Relaxed structures: amorphous Zn42Ge29Ga16Hf13 oxide

A learned potential made each cell by melting and quenching, and DFT then relaxed it at 0 K.

A cell of the glass, with its volume free (Ga6Ge12Hf5O60Zn17), relaxed in r2SCAN+rVV10:
100
Lattice="10.6792 0 0 0 10.6792 0 0 0 10.6792" pbc="T T T"
O 7.026 3.036 0.012
Zn 5.811 8.952 0.026
O 9.688 3.403 0.101
Ge 3.956 6.02 0.161
O 3.891 9.329 0.203
O 10.662 8.33 0.696
O 4.446 1.77 0.782
O 7.503 8.43 0.819
Zn 2.972 3.017 0.878
O 10.207 0.898 1.013
Zn 0.753 10.106 1.003
O 5.075 7.16 1.081
O 4.021 4.601 1.231
O 10.651 5.521 1.37
O 2.625 6.83 1.387
O 1.236 2.652 1.555
O 7.73 5.156 1.591
Ga 0.831 7.064 1.781
Zn 6.944 6.915 1.931
Zn 7.179 3.175 1.982
Ge 9.384 4.776 2.242
Hf 3.749 8.422 2.186
O 2.078 9.384 2.22
Zn 4.761 1.018 2.534
Ga 10.668 1.779 2.712
O 9.076 3.026 2.655
O 5.199 9.76 2.843
Zn 3.96 5.276 3.053
O 5.963 2.423 3.176
O 3.097 1.138 3.478
O 0.457 7.564 3.513
O 10.366 0.121 3.583
O 6.703 7.71 3.612
O 5.873 5.107 3.814
Zn 0.979 9.417 3.809
O 9.384 5.288 3.966
O 3.936 7.119 3.991
O 0.454 2.759 4.291
Ge 6.214 9.319 4.316
O 3.753 3.846 4.426
O 7.408 10.609 4.516
Ge 5.575 3.468 4.59
Zn 9.209 3.288 4.719
Ga 5.731 6.615 4.926
Ge 3.259 0.403 5.011
Ga 9.301 10.418 5.032
O 1.399 5.424 5.057
Hf 10.345 6.701 5.158
O 2.271 9.619 5.232
Hf 1.943 3.528 5.315
O 7.326 3.439 5.354
O 9.279 8.502 5.385
O 4.768 10.191 5.41
Zn 2.658 6.999 5.516
O 8.939 1.528 5.78
O 5.326 2.124 5.818
O 6.174 8.233 5.837
Ga 7.066 1.4 5.913
O 2.672 1.6 6.192
O 5.632 5.492 6.535
O 1.049 7.482 6.54
O 10.507 10.407 6.643
O 9.049 5.892 6.685
Zn 7.387 4.724 6.786
O 0.704 3.247 7.008
Zn 1.441 9.424 6.953
Zn 10.418 1.553 7.149
O 6.633 10.64 7.088
O 3.868 7.444 7.164
O 2.99 4.413 7.329
Zn 9.449 8.872 7.292
Hf 5.02 9.11 7.254
Zn 4.134 1.912 7.422
Ga 4.321 5.721 7.934
Ge 1.568 4.04 8.343
O 3.935 10.634 8.272
Ge 9.438 5.821 8.43
O 7.654 1.702 8.488
O 8.387 4.222 8.468
Zn 1.459 7.167 8.569
O 10.065 7.575 8.574
Ge 7.229 10.613 8.746
O 0.447 5.337 8.769
O 6.262 8.886 8.799
O 1.819 9.061 8.814
O 4.901 2.789 8.858
O 8.77 9.806 9.019
O 10.209 1.773 9.06
O 2.911 6.111 9.399
Ge 8.691 2.74 9.477
O 5.308 5.626 9.581
Ge 2.904 10.159 9.655
O 1.848 3.107 9.783
O 8.381 6.363 9.798
Ge 5.617 1.995 10.189
O 6.328 0.345 10.252
Zn 7.009 5.071 10.257
Hf 9.024 8.25 10.296
O 1.812 0.586 10.44
Ge 0.436 2.135 10.648

A cell of the glass, with its volume free (Ga6Ge11Hf6O60Zn17), relaxed in r2SCAN+rVV10:
100
Lattice="10.4428 0 0 0 10.4428 0 0 0 10.4428" pbc="T T T"
O 6.805 6.192 0.232
O 1.441 1.57 0.654
O 4.674 2.424 0.703
Hf 3.283 5.617 0.687
O 4.195 7.57 0.673
Hf 6.227 3.931 0.779
O 7.031 1.889 1.154
Ge 9.548 4.932 1.208
O 5.579 10.274 1.229
O 9.263 6.661 1.414
Zn 2.776 2.583 1.523
O 1.566 6.501 1.495
Ga 4.034 9.237 1.508
Zn 7.605 10.051 1.51
Zn 0.593 0.184 1.665
O 8.085 4.136 1.68
Zn 5.91 7.109 1.809
O 5.043 5.346 1.881
O 0.391 4.074 1.963
Ge 5.505 1.483 2.19
O 9.204 0.359 2.325
Zn 8.617 2.273 2.256
O 2.392 9.56 2.322
O 2.889 4.326 2.475
O 7.252 8.19 2.71
O 3.756 1.229 2.814
Zn 1.47 7.959 2.938
O 5.78 3.173 2.975
Ge 1.321 5.115 3.226
O 4.745 8.519 3.291
Ga 4.539 4.475 3.518
O 6.41 0.73 3.56
O 1.077 0.886 3.651
Hf 8.888 7.454 3.749
O 10.36 8.743 3.746
Ge 2.69 0.276 3.931
O 10.06 5.754 3.858
O 2.356 6.501 3.868
O 9.077 2.286 4.15
Ga 6.289 9.381 4.072
Hf 9.725 0.316 4.453
Zn 6.994 2.578 4.564
O 1.177 4.021 4.597
O 5.117 6 4.582
Ga 3.836 7.453 4.586
O 8.096 9.503 4.798
O 7.749 4.345 4.853
O 2.676 9.044 4.887
O 4.007 3.809 5.19
Hf 9.675 3.997 5.327
O 3.076 1.129 5.47
O 8.187 7.022 5.524
Zn 6.798 5.743 5.672
Zn 2.267 2.903 5.79
O 5.658 9.574 5.876
O 6.43 1.753 6.246
O 8.984 0.858 6.335
O 0.362 2.587 6.334
Ge 4.089 5.212 6.297
O 0.678 10.229 6.278
Zn 4.668 0.891 6.389
O 3.472 6.883 6.361
Ge 1.818 8.881 6.462
O 0.798 7.498 6.69
Hf 7.408 10.166 6.769
Zn 9.304 7.173 7.128
O 5.64 5.129 7.173
O 9.987 5.131 7.2
O 8.304 3.196 7.314
O 2.768 4.469 7.321
Ge 0.103 1.179 7.352
Zn 1.559 5.962 7.577
O 8.605 8.934 7.756
O 2.847 9.263 7.826
Ge 6.692 2.426 7.951
O 4.83 2.132 8.233
O 1.569 1.711 8.353
Ge 8.704 4.525 8.413
O 7.832 6.093 8.398
O 6.893 0.713 8.569
O 5.323 7.787 8.562
Zn 3.614 3.493 8.835
O 9.718 0.675 8.882
Ga 5.933 6.053 8.852
Ge 3.736 8.242 9.095
O 7.071 3.627 9.324
O 2.541 6.874 9.3
O 9.893 7.455 9.253
Ge 9.513 9.384 9.286
Zn 1.997 0.306 9.605
Zn 5.295 0.778 9.826
Zn 0.84 2.933 9.823
O 4.781 4.899 9.802
O 9.78 4.354 9.887
O 3.684 9.836 10.045
O 2.346 4.095 10.198
Ga 8.299 7.161 10.258
O 0.619 9.433 10.348
Zn 0.96 7.492 10.431
O 8.161 9.032 10.415

A cell of the glass, with its volume free (Ga6Ge12Hf5O59Zn16), relaxed in r2SCAN+rVV10:
98
Lattice="10.7307 0 0 0 10.7307 0 0 0 10.7307" pbc="T T T"
Zn 6.51 3.658 0.098
Zn 2.844 9.122 0.114
O 5.977 5.454 0.238
Zn 7.84 6.358 0.153
Zn 10.555 8.436 0.213
Ge 4.475 6.14 0.638
Ge 2.454 4.193 0.748
O 4.595 7.894 0.65
Ge 2.726 1.164 0.974
Hf 9.694 3.436 1.085
Zn 10.102 0.478 1.227
O 8.634 1.744 1.171
O 0.804 4.356 1.172
O 1.364 8.872 1.223
O 3.819 10.581 1.201
O 3.401 2.761 1.252
Zn 6.737 1.439 1.419
Zn 8.107 9.453 1.384
O 7.613 7.635 1.653
O 1.215 1.148 1.874
O 3.551 5.299 1.944
O 6.356 3.221 2.138
O 8.67 4.917 2.149
O 6.641 10.518 2.329
O 9.802 9.728 2.513
Zn 4.655 9.977 2.786
O 10.172 2.807 3.002
Ge 7.243 4.376 3.104
O 6.035 5.669 3.249
Zn 9.928 6.008 3.294
Hf 0.782 9.108 3.295
O 0.711 7.11 3.39
Ga 7.055 7.478 3.43
O 5.256 8.166 3.412
Ga 1.056 2.102 3.586
Ga 4.303 4.984 3.608
O 2.484 3.271 3.937
O 2.85 9.149 3.854
Ga 6.908 10.605 4.168
O 8.321 6.418 4.304
O 0.978 0.308 4.412
Zn 9.099 2.263 4.538
O 5.137 0.226 4.612
O 3.422 6.305 4.627
Ge 3.941 7.973 4.554
O 7.546 8.924 4.583
O 7.781 3.735 4.663
O 4.769 3.9 5.004
O 8.314 0.634 5.057
Zn 1.388 6.251 5.078
O 10.456 5.198 5.287
O 10.508 8.744 5.327
O 0.19 2.353 5.45
Ge 3.226 3.227 5.615
Ga 8.899 9.675 5.737
O 2.874 1.508 5.899
Hf 8.47 5.28 5.964
O 4.45 8.648 6.131
Ge 1.015 0.875 6.192
O 2.035 4.434 6.322
Hf 4.146 10.68 6.305
O 1.834 7.524 6.518
Ga 0.224 3.872 6.582
O 6.702 6.006 6.57
Zn 5.235 4.924 6.77
O 2.115 10.16 6.84
Ge 0.75 8.911 6.858
O 10.43 10.569 7.055
O 9.191 3.735 7.189
O 8.062 9.298 7.343
O 4.037 3.458 7.381
O 9.097 6.569 7.484
Zn 7.298 7.582 7.545
Zn 3.416 7.811 7.61
O 1.071 2.138 7.658
O 5.228 0.535 7.793
O 4.124 6.112 7.972
Hf 2.766 4.767 8.291
O 0.736 5.297 8.333
O 0.331 8.296 8.53
O 7.898 1.234 8.656
Ge 10.358 6.627 8.663
Zn 8.98 10.265 8.725
Zn 8.799 2.943 8.878
Ge 6.275 0.842 9.154
O 3.881 8.928 9.151
Ge 1.208 2.009 9.366
O 6.663 7.46 9.375
O 2.266 3.373 9.758
Ge 5.469 8.581 9.897
O 2.118 0.679 10.069
O 10.4 2.317 10.08
O 6.335 10.084 10.168
O 8.335 4.177 10.346
O 3.117 5.528 10.349
O 9.757 6.767 10.315
O 5.763 1.969 10.393
O 9.384 9.925 10.565

A cell of the glass, with its volume free (Ga8Ge11Hf5O61Zn17), relaxed in r2SCAN+rVV10:
102
Lattice="10.7764 0 0 0 10.7764 0 0 0 10.7764" pbc="T T T"
O 1.707 2.489 0.058
Ga 7.962 3.963 0.146
O 5.136 6.073 0.222
Zn 2.229 4.789 0.258
O 6.823 8.203 0.455
O 7.727 5.743 0.641
Ga 4.329 10.709 0.585
Ge 8.439 8.705 0.859
O 9.831 7.54 0.99
O 6.919 2.915 1.231
O 5.906 0.22 1.425
Ge 1.651 9.451 1.489
O 2.776 0.06 1.585
Ge 6.266 6.402 1.663
Zn 9.732 0.801 1.826
Zn 1.972 1.953 1.913
O 1.639 4.529 1.992
Ga 9.078 6.078 2.006
O 2.412 8.001 2.115
O 8.352 9.913 2.132
O 0.205 10.026 2.249
O 9.019 4.199 2.352
O 5.218 7.736 2.481
O 7.682 7.21 2.647
Ge 6.946 0.253 2.83
O 6.138 4.979 2.767
O 3.385 2.759 2.934
O 8.265 1.434 3.04
O 0.349 1.865 3.031
Zn 0.016 4.161 3.137
Hf 7.421 3.341 3.231
Ge 3.671 7.652 3.315
O 10.27 6.161 3.408
Ga 2.694 4.497 3.524
O 5.928 1.758 3.708
O 3.64 6.012 3.909
Zn 10.249 9.611 3.975
Ga 7.17 8.095 4.203
O 6.644 9.942 4.225
Ge 4.336 2.183 4.291
O 1.278 4.342 4.646
Zn 5.556 5.326 4.635
O 0.749 8.275 4.669
O 3.569 8.718 4.706
Ge 10.703 1.769 4.768
Ge 10.271 7.082 4.874
O 8.915 8.286 4.881
O 9.722 3.182 5.04
O 4.192 3.762 5.103
O 7.014 3.982 5.126
O 9.758 0.31 5.152
O 6.133 7.037 5.25
O 3.657 0.904 5.266
Zn 4.751 10.014 5.488
Zn 2.063 8.634 6.013
O 1.173 2.135 6.051
Zn 7.639 10.635 6.144
O 10.414 6.128 6.283
Hf 0.256 4.226 6.408
O 1.429 10.436 6.407
O 6.835 1.54 6.838
O 6.065 9.535 6.78
Ge 2.501 1.008 6.903
Ga 3.786 4.159 6.903
O 2.32 5.23 6.986
Zn 5.697 7.561 6.999
Zn 10.458 10.596 7.027
Hf 7.191 3.476 7.086
O 9.006 4.159 7.384
O 5.481 4.607 7.447
O 3.509 2.457 7.61
O 8.773 9.859 7.642
O 3.74 10.617 7.634
O 1.788 8.166 7.853
Zn 5.622 0.315 7.975
O 9.772 1.239 8.266
Ga 2.428 6.513 8.31
O 0.622 3.787 8.358
O 4.25 6.962 8.383
Zn 8.564 8.092 8.382
O 6.843 7.386 8.56
O 1.755 1.181 8.733
Zn 9.782 5.143 8.848
Zn 2.648 9.541 8.914
O 9.961 6.986 8.956
Ge 8.701 0.172 9.287
O 6.958 0.402 9.446
O 6.917 3.524 9.369
Ge 3.022 2.333 9.46
Zn 5.332 4.694 9.481
Hf 0.023 2.377 9.624
O 3.498 4.045 9.724
Hf 5.403 7.731 9.868
O 1.662 6.304 10.013
O 9.072 9.377 10.112
O 4.367 1.417 10.202
Ga 0.307 7.579 10.242
O 4.192 9.31 10.205
O 9.712 3.931 10.392
Zn 6.317 1.824 10.592
O 1.287 9.149 10.55
O 9.45 1.169 10.729

A cell of the glass, with its volume free (Ga6Ge12Hf5O60Zn17), relaxed in r2SCAN+rVV10:
100
Lattice="10.7273 0 0 0 10.7273 0 0 0 10.7273" pbc="T T T"
O 6.708 3.477 0.3
Ge 3.108 5.128 0.446
O 7.459 6.271 0.358
O 2.789 6.844 0.505
O 0.158 1.784 0.579
Zn 9.345 5.785 0.648
O 4.947 1.187 0.753
O 1.607 4.264 0.76
O 3.643 9.063 1.335
Hf 6.801 1.759 1.425
O 4.454 4.733 1.488
Zn 6.084 5.836 1.724
O 0.354 8.001 1.652
Ga 7.25 8.979 1.815
Ge 10.209 1.835 2.219
Zn 3.634 0.049 2.265
O 8.621 2.651 2.322
Hf 2.287 7.813 2.421
O 6.022 7.75 2.407
O 7.176 10.694 2.483
O 9.561 5.593 2.606
O 10.096 0.239 2.829
O 3.26 1.835 2.794
O 1.984 5.833 2.853
O 8.687 8.562 2.904
Zn 0.551 4.658 3.029
Zn 4.684 3.586 3.054
O 0.633 2.738 3.2
O 2.066 9.796 3.154
O 6.018 2.191 3.261
Zn 8.104 4.275 3.256
Ga 9.894 7.292 3.445
O 6.364 5.014 3.488
O 4.849 9.868 3.835
Ga 8.794 10.187 3.844
O 3.752 7.311 3.878
Ge 5.258 8.164 3.977
O 0.823 7.86 4.144
Hf 2.324 2.277 4.394
Hf 5.903 0.683 4.612
O 3.541 3.928 4.632
Zn 2.807 5.719 4.605
Ge 1.104 9.632 4.602
O 0.318 4.541 5.101
O 9.101 6.864 5.106
O 7.515 10.349 5.127
O 1.279 0.699 5.224
O 3.952 1.273 5.342
O 10.131 9.823 5.287
Zn 6.291 5.65 5.374
O 6.153 7.644 5.4
O 9.192 1.993 5.557
O 8.094 4.431 5.554
Ge 9.662 5.377 5.761
O 2.444 9.078 5.847
O 6.325 2.224 6.032
Ga 10.349 0.759 6.165
Ge 7.941 2.851 6.414
Zn 4.444 3.254 6.399
O 2.23 6.077 6.435
Ga 3.612 10.513 6.434
O 5.412 10.296 6.584
Zn 7.021 9.017 6.674
O 2.373 2.882 6.794
O 5.287 4.943 6.883
Ge 2.016 7.721 6.982
Zn 1.183 4.507 7.09
O 10.089 5.368 7.453
O 0.458 8.26 7.554
Zn 6.368 0.944 7.803
O 2.573 0.216 7.856
O 0.166 1.013 7.911
O 7.777 10.374 7.975
O 7.83 2.747 8.115
Zn 4.388 6.065 8.102
Ge 1.827 1.851 8.177
Zn 9.684 7.113 8.177
O 7.754 7.502 8.229
O 3.314 7.733 8.158
Zn 0.809 9.98 8.529
O 5.043 2.049 8.713
O 0.933 3.351 8.8
O 3.757 4.756 9.544
O 4.569 10.103 9.507
O 5.292 7.196 9.693
Ga 8.323 10.324 9.691
Zn 5.34 3.704 9.78
Ge 7.02 7.405 9.812
Ge 4.185 1.018 9.898
O 2.568 1.739 9.865
Zn 8.301 2.975 9.915
O 1.701 8.989 10.016
O 10.032 9.742 9.96
O 10.175 6.955 10.065
Hf 3.678 8.456 10.148
Ge 0.524 3.309 10.502
O 7.99 1.102 10.63
O 9.69 4.094 10.563
Ge 0.18 8.404 10.708
O 7.356 8.968 10.682

A cell of the glass, with its volume free (Ga6Ge12Hf5O60Zn17), relaxed in r2SCAN+rVV10:
100
Lattice="10.8774 0 0 0 10.8774 0 0 0 10.8774" pbc="T T T"
O 2.375 7.709 -0.001
Zn 10.221 3.25 0.093
O 3.904 5.239 0.17
O 6.723 5.794 0.157
O 0.455 1.748 0.306
Ge 7.957 9.679 0.433
Zn 4.169 1.297 0.902
Ga 5.23 9.496 1.104
O 9.101 10.763 1.27
O 4.949 3.196 1.425
O 9.944 4.615 1.36
Ge 2.623 7.704 1.745
O 7.135 8.689 1.67
Ge 3.68 4.583 1.795
Ga 1.394 1.977 1.888
O 2.175 3.663 1.894
O 5.534 0.263 2.107
O 2.738 0.845 2.24
Zn 0.835 4.996 2.426
O 2.565 6.038 2.36
O 4.154 8.446 2.383
O 1.233 8.37 2.521
Ge 8.959 4.812 2.815
Zn 6.152 3.497 2.973
O 7.737 6.012 3.032
O 0.167 2.425 3.194
O 8.06 3.343 3.213
O 4.851 5.007 3.176
Ga 7.776 7.818 3.23
Zn 9.222 10.432 3.173
O 9.422 8.542 3.739
Ge 6.021 0.522 3.759
O 10.359 5.264 3.795
O 0.21 10.702 3.84
Zn 3.061 0.151 3.953
O 7.736 0.375 4.062
O 5.712 2.167 4.346
Ga 4.554 8.576 4.313
Hf 0.552 8.73 4.35
O 6.448 8.281 4.424
Ge 0.431 1.416 4.586
Zn 8.312 2.162 4.722
O 2.714 9.204 4.746
O 4.854 10.466 4.679
Ge 4.499 5.287 4.906
O 2.067 1.392 5.289
O 3.102 4.362 5.272
O 4.191 6.962 5.298
O 0.554 6.992 5.426
O 9.942 1.475 5.662
Ga 10.576 5.322 5.673
O 5.894 4.673 5.82
O 0.507 3.647 5.891
Zn 5.803 2.685 6.294
O 9.018 4.421 6.306
Zn 7.04 8.667 6.257
O 0.787 9.481 6.392
Zn 7.461 5.512 6.524
O 7.675 2.149 6.643
Hf 2.304 3.088 6.583
Zn 2.712 9.915 6.614
O 8.335 9.957 6.945
O 8.127 7.181 7.039
O 4.135 2.226 7.169
Zn 4.245 7.348 7.241
Ga 0.782 7.605 7.19
O 5.337 8.884 7.202
Hf 9.952 2.799 7.297
Ge 7.812 0.609 7.582
O 0.206 5.743 7.583
Zn 10.484 10.267 7.817
O 0.964 2.211 7.894
O 2.42 7.372 8.048
O 10.333 8.331 8.212
O 6.23 0.535 8.252
O 2.964 4.244 8.324
O 3.369 10.225 8.316
O 9.361 1.045 8.381
Ge 8.706 7.842 8.697
Ge 4.194 2.967 8.809
O 4.81 6.235 8.758
Hf 5.25 9.861 9.01
O 5.826 3.384 9.101
O 9.768 3.751 9.161
Ge 10.414 5.417 9.175
O 6.985 8.129 9.177
Zn 1.649 1.386 9.5
O 0.86 10.48 9.49
Hf 2.767 5.984 9.55
O 9.053 6.367 9.633
Zn 2.453 9.468 9.939
Ge 5.958 6.888 9.967
O 3.348 2.108 10.075
O 9.095 9.149 10.105
O 0.959 5.34 10.188
O 4.958 8.204 10.555
O 6.527 10.409 10.678
Zn 5.852 4.163 10.806
O 3.984 10.414 10.835
Zn 10.459 10.72 10.815
